Relaxed structures from a DFT study of the ligand transfer F* + TiCl4 → Cl* + TiFCl3, which hands Cl to a top Al atom (originally bonded to 6 F) on α-AlF3(01-12) at its sixfold site

They can include metastable forms and reference structures, such as a clean host or a free molecule. Learned potentials proposed many of the starting structures, and made any amorphous part.

A slab (Al48Cl4F144Ti), relaxed in r2SCAN+rVV10 with the first 56 atoms held:
197
Lattice="13.872 0 0 0.5614 13.8607 0 0 0 27.5" pbc="T T F"
F 6.68 0.451 6
F 13.616 0.451 6.001
F 3.353 3.916 6
F 10.285 3.914 6.001
F 6.958 7.379 6.001
F 13.898 7.383 6
F 3.633 10.847 6
F 10.57 10.849 6
F 1.965 0.369 7.363
F 8.901 0.369 7.363
F 3.991 1.794 7.396
F 10.927 1.794 7.397
F 5.574 3.834 7.363
F 12.509 3.834 7.362
F 0.663 5.26 7.395
F 7.6 5.259 7.396
F 2.246 7.3 7.363
F 9.181 7.299 7.362
F 4.272 8.725 7.396
F 11.207 8.725 7.395
F 5.854 10.765 7.363
F 12.791 10.765 7.363
F 0.944 12.19 7.396
F 7.88 12.19 7.396
Al 0.153 0.141 7.579
Al 7.089 0.141 7.579
Al 3.762 3.606 7.579
Al 10.697 3.606 7.58
Al 0.434 7.072 7.579
Al 7.37 7.071 7.579
Al 4.042 10.536 7.579
Al 10.978 10.537 7.579
Al 3.605 0.18 7.966
Al 10.541 0.18 7.967
Al 0.277 3.646 7.966
Al 7.214 3.645 7.967
Al 3.886 7.111 7.966
Al 10.822 7.111 7.965
Al 0.559 10.576 7.966
Al 7.494 10.576 7.966
F 6.93 1.913 8.076
F 13.866 1.913 8.076
F 2.002 3.298 8.083
F 8.938 3.297 8.086
F 3.603 5.378 8.076
F 10.539 5.378 8.075
F 5.611 6.763 8.085
F 12.546 6.763 8.082
F 7.211 8.843 8.075
F 14.147 8.843 8.077
F 2.283 10.227 8.084
F 9.219 10.228 8.083
F 3.883 12.308 8.076
F 10.819 12.308 8.077
F 5.891 13.693 8.084
F 12.827 13.693 8.084
F 4.137 3.341 9.42
F 0.81 6.806 9.424
F 7.747 6.809 9.42
F 4.419 10.272 9.425
F 11.359 10.256 9.415
F 1.104 13.73 9.417
F 11.061 3.353 9.456
F 8.014 13.751 9.453
F 3.312 0.604 9.62
F 10.215 0.622 9.6
F 6.91 4.066 9.613
F 13.835 4.068 9.615
F 3.567 7.539 9.613
F 10.509 7.518 9.619
F 7.181 10.997 9.616
F 14.118 11.001 9.615
F 12.402 0.593 10.843
F 11.501 12.4 10.834
F 5.469 0.606 10.939
F 0.679 2.013 10.877
F 7.603 2.012 10.926
F 2.124 4.066 10.866
F 9.073 4.063 10.922
F 4.268 5.488 10.878
F 11.206 5.471 10.938
F 5.729 7.539 10.87
F 12.67 7.523 10.877
F 0.944 8.948 10.885
F 7.885 8.949 10.876
F 2.41 10.996 10.882
F 9.348 10.989 10.873
F 4.562 12.414 10.889
Al 0.281 0.277 11.129
Al 3.873 3.746 11.134
Al 0.548 7.205 11.141
Al 7.482 7.214 11.135
Al 4.165 10.675 11.142
Al 11.098 10.666 11.125
Al 7.22 0.272 11.207
Al 10.82 3.731 11.211
Al 10.686 0.268 11.296
Al 7.346 3.752 11.339
Al 4.019 7.215 11.349
Al 0.697 10.677 11.35
Al 3.751 0.284 11.361
Al 0.416 3.743 11.352
Al 10.955 7.204 11.357
Al 7.634 10.674 11.354
F 3.485 2.048 11.615
F 10.44 2.012 11.628
F 5.587 3.431 11.598
F 12.549 3.399 11.616
F 7.087 5.521 11.594
F 14.038 5.507 11.617
F 2.265 6.891 11.613
F 9.197 6.895 11.616
F 3.769 8.978 11.615
F 10.711 8.974 11.608
F 5.879 10.346 11.616
F 12.814 10.355 11.611
F 7.384 12.424 11.623
F 14.32 12.442 11.613
F 2.554 13.815 11.61
F 9.515 13.788 11.603
F 13.833 0.745 12.867
F 3.544 4.215 12.865
F 7.164 7.69 12.867
F 14.112 7.674 12.879
F 3.856 11.139 12.88
F 10.793 11.145 12.863
F 6.984 0.665 12.966
F 7.724 3.52 13.039
F 10.57 4.127 12.974
F 11.689 13.795 12.999
F 4.126 0.015 13.079
F 0.805 3.469 13.074
F 4.405 6.944 13.071
F 11.351 6.955 13.071
F 1.085 10.407 13.072
F 8.027 10.4 13.076
F 5.696 4.177 14.341
F 2.132 0.654 14.401
F 9.122 0.662 14.393
F 11.217 2.077 14.382
F 4.281 2.165 14.431
F 0.935 5.612 14.416
F 7.88 5.641 14.387
F 2.39 7.575 14.423
F 9.326 7.607 14.403
F 4.544 9.081 14.417
F 11.499 9.07 14.393
F 6.01 11.04 14.437
F 12.942 11.038 14.415
F 1.238 12.544 14.407
F 8.194 12.524 14.443
Al 0.402 0.42 14.507
Al 3.969 3.897 14.509
F 12.675 4.09 14.457
Al 0.647 7.347 14.527
Al 7.586 7.37 14.512
Al 4.266 10.819 14.53
Al 11.202 10.792 14.504
Al 10.865 0.348 14.74
Al 7.36 0.408 14.706
Al 10.934 3.835 14.713
Al 7.444 3.902 14.833
Al 3.897 0.407 14.913
Al 0.553 3.865 14.921
Al 4.157 7.333 14.912
Al 11.086 7.325 14.9
Al 0.84 10.795 14.91
Al 7.779 10.804 14.922
F 7.101 2.134 15.007
F 9.214 3.505 15.038
F 5.665 0.074 15.1
F 12.63 0.066 15.066
F 0.246 2.048 15.145
F 2.351 3.551 15.088
F 3.831 5.536 15.135
F 10.739 5.557 15.095
F 5.959 7.03 15.091
F 12.893 7.019 15.102
F 0.52 8.998 15.134
F 7.455 9.005 15.135
F 2.635 10.488 15.104
F 9.59 10.479 15.107
F 4.122 12.462 15.132
F 11.077 12.461 15.097
F 10.635 0.714 16.44
F 7.153 4.305 16.427
F 3.572 0.816 16.494
F 0.319 4.281 16.515
F 3.87 7.748 16.497
F 10.804 7.766 16.48
F 0.533 11.235 16.486
F 7.497 11.188 16.516
Cl 7.919 0.347 17.119
Cl 11.19 3.395 17.116
Ti 9.687 1.728 17.861
Cl 8.405 3.109 18.904
Cl 10.658 0.689 19.468

A slab (Al48Cl4F144Ti), relaxed in r2SCAN+rVV10 with the first 56 atoms held:
197
Lattice="13.872 0 0 0.5614 13.8607 0 0 0 27.5" pbc="T T F"
F 6.68 0.451 6
F 13.616 0.451 6.001
F 3.353 3.916 6
F 10.285 3.914 6.001
F 6.958 7.379 6.001
F 13.898 7.383 6
F 3.633 10.847 6
F 10.57 10.849 6
F 1.965 0.369 7.363
F 8.901 0.369 7.363
F 3.991 1.794 7.396
F 10.927 1.794 7.397
F 5.574 3.834 7.363
F 12.509 3.834 7.362
F 0.663 5.26 7.395
F 7.6 5.259 7.396
F 2.246 7.3 7.363
F 9.181 7.299 7.362
F 4.272 8.725 7.396
F 11.207 8.725 7.395
F 5.854 10.765 7.363
F 12.791 10.765 7.363
F 0.944 12.19 7.396
F 7.88 12.19 7.396
Al 0.153 0.141 7.579
Al 7.089 0.141 7.579
Al 3.762 3.606 7.579
Al 10.697 3.606 7.58
Al 0.434 7.072 7.579
Al 7.37 7.071 7.579
Al 4.042 10.536 7.579
Al 10.978 10.537 7.579
Al 3.605 0.18 7.966
Al 10.541 0.18 7.967
Al 0.277 3.646 7.966
Al 7.214 3.645 7.967
Al 3.886 7.111 7.966
Al 10.822 7.111 7.965
Al 0.559 10.576 7.966
Al 7.494 10.576 7.966
F 6.93 1.913 8.076
F 13.866 1.913 8.076
F 2.002 3.298 8.083
F 8.938 3.297 8.086
F 3.603 5.378 8.076
F 10.539 5.378 8.075
F 5.611 6.763 8.085
F 12.546 6.763 8.082
F 7.211 8.843 8.075
F 14.147 8.843 8.077
F 2.283 10.227 8.084
F 9.219 10.228 8.083
F 3.883 12.308 8.076
F 10.819 12.308 8.077
F 5.891 13.693 8.084
F 12.827 13.693 8.084
F 4.138 3.342 9.424
F 11.078 3.337 9.423
F 0.811 6.805 9.423
F 7.748 6.803 9.42
F 4.418 10.27 9.423
F 11.36 10.263 9.419
F 1.095 13.734 9.42
F 8.014 13.752 9.455
F 3.308 0.607 9.617
F 10.231 0.61 9.612
F 6.901 4.056 9.618
F 13.835 4.071 9.614
F 3.571 7.535 9.615
F 10.509 7.533 9.615
F 7.181 10.995 9.614
F 14.12 11 9.616
F 5.465 0.601 10.938
F 12.398 0.6 10.865
F 0.667 2.018 10.881
F 7.606 2.011 10.931
F 2.126 4.067 10.877
F 9.067 4.059 10.874
F 4.272 5.484 10.882
F 11.21 5.477 10.884
F 5.735 7.532 10.879
F 12.673 7.526 10.877
F 0.949 8.947 10.884
F 7.885 8.94 10.87
F 2.411 10.996 10.885
F 9.35 10.984 10.876
F 4.557 12.412 10.881
F 11.507 12.406 10.867
Al 0.274 0.277 11.135
Al 3.879 3.744 11.142
Al 10.815 3.736 11.139
Al 0.553 7.208 11.14
Al 7.488 7.206 11.137
Al 4.165 10.674 11.14
Al 11.101 10.669 11.132
Al 7.217 0.27 11.21
Al 10.686 0.274 11.337
Al 0.415 3.747 11.35
Al 10.959 7.207 11.349
Al 7.634 10.667 11.346
Al 3.745 0.283 11.355
Al 7.35 3.745 11.355
Al 4.023 7.212 11.351
Al 0.699 10.677 11.352
F 3.484 2.049 11.612
F 10.438 2.036 11.619
F 5.594 3.429 11.617
F 12.534 3.421 11.611
F 7.098 5.513 11.602
F 14.036 5.509 11.616
F 2.268 6.888 11.613
F 9.206 6.885 11.611
F 3.77 8.975 11.614
F 10.715 8.971 11.615
F 5.879 10.342 11.609
F 12.818 10.348 11.612
F 7.386 12.417 11.621
F 14.317 12.44 11.615
F 2.547 13.817 11.6
F 9.513 13.792 11.61
F 13.836 0.742 12.875
F 3.561 4.214 12.877
F 10.511 4.193 12.88
F 7.183 7.67 12.877
F 14.115 7.674 12.877
F 3.868 11.137 12.88
F 10.799 11.143 12.867
F 6.975 0.68 12.957
F 4.088 0.007 13.07
F 11.114 0.001 13.053
F 0.8 3.473 13.071
F 7.754 3.525 13.066
F 4.409 6.938 13.071
F 11.353 6.926 13.067
F 1.086 10.407 13.074
F 8.014 10.352 13.061
F 8.179 12.485 14.328
F 2.11 0.647 14.433
F 9.114 0.651 14.378
F 4.257 2.157 14.42
F 5.715 4.139 14.408
F 12.655 4.098 14.417
F 0.932 5.61 14.41
F 7.881 5.623 14.444
F 2.394 7.567 14.422
F 9.341 7.574 14.404
F 4.542 9.074 14.4
F 11.512 9.064 14.38
F 12.949 11.038 14.424
F 1.218 12.542 14.418
Al 0.378 0.419 14.522
F 11.211 2.136 14.462
Al 3.979 3.89 14.525
Al 10.913 3.887 14.532
Al 0.653 7.347 14.525
Al 7.595 7.356 14.528
Al 4.265 10.812 14.531
Al 11.213 10.795 14.507
F 6.012 11.018 14.48
Al 7.352 0.368 14.694
Al 3.882 0.399 14.909
Al 10.82 0.379 14.864
Al 0.551 3.865 14.911
Al 7.477 3.866 14.904
Al 4.162 7.333 14.911
Al 11.101 7.331 14.902
Al 0.842 10.792 14.916
Al 7.799 10.794 14.887
F 5.636 0.057 15.031
F 7.151 2.105 15.046
F 12.612 0.086 15.091
F 0.231 2.062 15.131
F 2.347 3.565 15.099
F 9.293 3.561 15.104
F 3.843 5.536 15.137
F 10.791 5.534 15.135
F 5.962 7.035 15.094
F 12.9 7.019 15.1
F 0.523 8.994 15.131
F 7.477 8.996 15.149
F 2.634 10.476 15.098
F 9.6 10.455 15.079
F 4.109 12.452 15.132
F 11.067 12.453 15.112
F 7.723 0.09 16.444
F 3.598 0.807 16.498
F 0.253 4.283 16.492
F 7.2 4.259 16.498
F 3.876 7.764 16.491
F 10.81 7.773 16.478
F 0.547 11.217 16.497
F 7.598 11.229 16.49
Cl 10.514 0.848 16.997
Ti 8.795 13.529 18.227
Cl 10.066 11.817 18.607
Cl 6.839 12.945 18.93
Cl 8.651 1.264 19.631

A slab (Al48Cl4F144Ti), relaxed in r2SCAN+rVV10 with the first 56 atoms held:
197
Lattice="13.872 0 0 0.5614 13.8607 0 0 0 27.5" pbc="T T F"
F 6.68 0.451 6
F 13.616 0.451 6.001
F 3.353 3.916 6
F 10.285 3.914 6.001
F 6.958 7.379 6.001
F 13.898 7.383 6
F 3.633 10.847 6
F 10.57 10.849 6
F 1.965 0.369 7.363
F 8.901 0.369 7.363
F 3.991 1.794 7.396
F 10.927 1.794 7.397
F 5.574 3.834 7.363
F 12.509 3.834 7.362
F 0.663 5.26 7.395
F 7.6 5.259 7.396
F 2.246 7.3 7.363
F 9.181 7.299 7.362
F 4.272 8.725 7.396
F 11.207 8.725 7.395
F 5.854 10.765 7.363
F 12.791 10.765 7.363
F 0.944 12.19 7.396
F 7.88 12.19 7.396
Al 0.153 0.141 7.579
Al 7.089 0.141 7.579
Al 3.762 3.606 7.579
Al 10.697 3.606 7.58
Al 0.434 7.072 7.579
Al 7.37 7.071 7.579
Al 4.042 10.536 7.579
Al 10.978 10.537 7.579
Al 3.605 0.18 7.966
Al 10.541 0.18 7.967
Al 0.277 3.646 7.966
Al 7.214 3.645 7.967
Al 3.886 7.111 7.966
Al 10.822 7.111 7.965
Al 0.559 10.576 7.966
Al 7.494 10.576 7.966
F 6.93 1.913 8.076
F 13.866 1.913 8.076
F 2.002 3.298 8.083
F 8.938 3.297 8.086
F 3.603 5.378 8.076
F 10.539 5.378 8.075
F 5.611 6.763 8.085
F 12.546 6.763 8.082
F 7.211 8.843 8.075
F 14.147 8.843 8.077
F 2.283 10.227 8.084
F 9.219 10.228 8.083
F 3.883 12.308 8.076
F 10.819 12.308 8.077
F 5.891 13.693 8.084
F 12.827 13.693 8.084
F 4.149 3.335 9.415
F 0.811 6.813 9.42
F 7.745 6.808 9.424
F 4.417 10.267 9.425
F 11.354 10.269 9.421
F 1.084 13.749 9.439
F 8.026 13.736 9.421
F 11.062 3.363 9.461
F 3.299 0.605 9.613
F 10.238 0.609 9.614
F 6.919 4.073 9.619
F 13.822 4.056 9.607
F 3.565 7.536 9.613
F 10.509 7.522 9.617
F 7.177 11 9.615
F 14.121 10.972 9.621
F 2.133 4.065 10.834
F 5.458 0.602 10.879
F 12.401 0.599 10.915
F 0.68 2.011 10.95
F 7.604 2.022 10.882
F 9.074 4.076 10.948
F 4.275 5.48 10.874
F 11.212 5.483 10.937
F 5.729 7.53 10.868
F 12.67 7.545 10.883
F 0.949 8.934 10.923
F 7.877 8.951 10.884
F 2.407 10.978 10.89
F 9.34 11.001 10.879
F 4.567 12.405 10.882
F 11.494 12.411 10.872
Al 7.21 0.281 11.137
Al 3.88 3.738 11.126
Al 0.545 7.203 11.139
Al 7.481 7.211 11.14
Al 4.16 10.669 11.143
Al 11.094 10.676 11.137
Al 0.279 0.257 11.181
Al 10.826 3.742 11.217
Al 3.747 0.275 11.349
Al 10.679 0.281 11.346
Al 0.42 3.753 11.318
Al 4.019 7.208 11.344
Al 7.353 3.751 11.359
Al 10.951 7.217 11.355
Al 0.692 10.663 11.368
Al 7.628 10.68 11.351
F 3.489 2.043 11.609
F 10.427 2.035 11.625
F 5.593 3.423 11.603
F 12.56 3.411 11.631
F 7.088 5.515 11.615
F 14.02 5.513 11.569
F 2.266 6.873 11.606
F 9.194 6.896 11.616
F 3.772 8.968 11.619
F 10.693 8.982 11.601
F 5.875 10.349 11.616
F 12.807 10.339 11.617
F 7.375 12.442 11.613
F 14.311 12.409 11.601
F 2.569 13.786 11.595
F 9.483 13.812 11.597
F 0.029 0.6 12.924
F 6.908 0.746 12.873
F 3.561 4.206 12.864
F 14.112 7.59 12.907
F 7.149 7.68 12.874
F 3.848 11.135 12.883
F 10.793 11.142 12.873
F 0.88 3.652 13.034
F 10.588 4.152 12.975
F 4.131 0.007 13.07
F 7.708 3.48 13.078
F 4.408 6.93 13.065
F 11.346 6.983 13.067
F 1.067 10.397 13.098
F 8.01 10.406 13.073
F 11.585 13.852 13.061
F 2.134 0.669 14.445
F 4.273 2.148 14.399
F 11.223 2.133 14.415
F 5.713 4.122 14.413
F 7.854 5.631 14.432
F 2.374 7.547 14.37
F 9.299 7.621 14.385
F 4.534 9.071 14.414
F 11.479 9.092 14.403
F 5.995 11.035 14.429
F 8.16 12.544 14.404
Al 7.304 0.421 14.524
F 9.043 0.659 14.455
Al 3.983 3.876 14.507
F 12.707 4.229 14.452
Al 7.564 7.363 14.523
Al 4.254 10.813 14.532
Al 11.189 10.822 14.526
F 12.938 11.039 14.469
F 1.266 12.509 14.487
Al 0.634 7.36 14.57
Al 0.392 0.382 14.659
Al 10.953 3.873 14.714
F 0.104 2.125 14.777
Al 0.558 3.838 14.821
F 0.934 5.617 14.771
Al 3.886 0.399 14.912
Al 10.812 0.395 14.883
Al 7.479 3.869 14.913
Al 4.138 7.325 14.894
Al 11.054 7.359 14.892
Al 7.765 10.801 14.913
F 12.576 0.029 15.021
Al 0.836 10.797 14.953
F 5.681 0.071 15.081
F 7.144 2.064 15.129
F 2.341 3.533 15.087
F 9.247 3.548 15.075
F 3.824 5.517 15.118
F 10.711 5.598 15.067
F 5.934 7.031 15.104
F 12.864 7.051 15.113
F 7.429 9.004 15.141
F 2.639 10.466 15.124
F 9.559 10.476 15.092
F 4.121 12.461 15.139
F 11.026 12.458 15.12
F 0.531 8.992 15.169
F 3.671 0.84 16.503
F 10.593 0.76 16.497
F 7.167 4.276 16.497
F 3.797 7.723 16.474
F 10.765 7.781 16.478
F 0.552 11.173 16.548
F 7.484 11.232 16.494
F 0.301 3.751 16.557
Cl 0.633 0.703 17.138
Cl 11.386 3.632 17.108
Ti 13.252 2.486 17.932
Cl 12.033 1.271 19.238
Cl 0.495 3.553 19.442
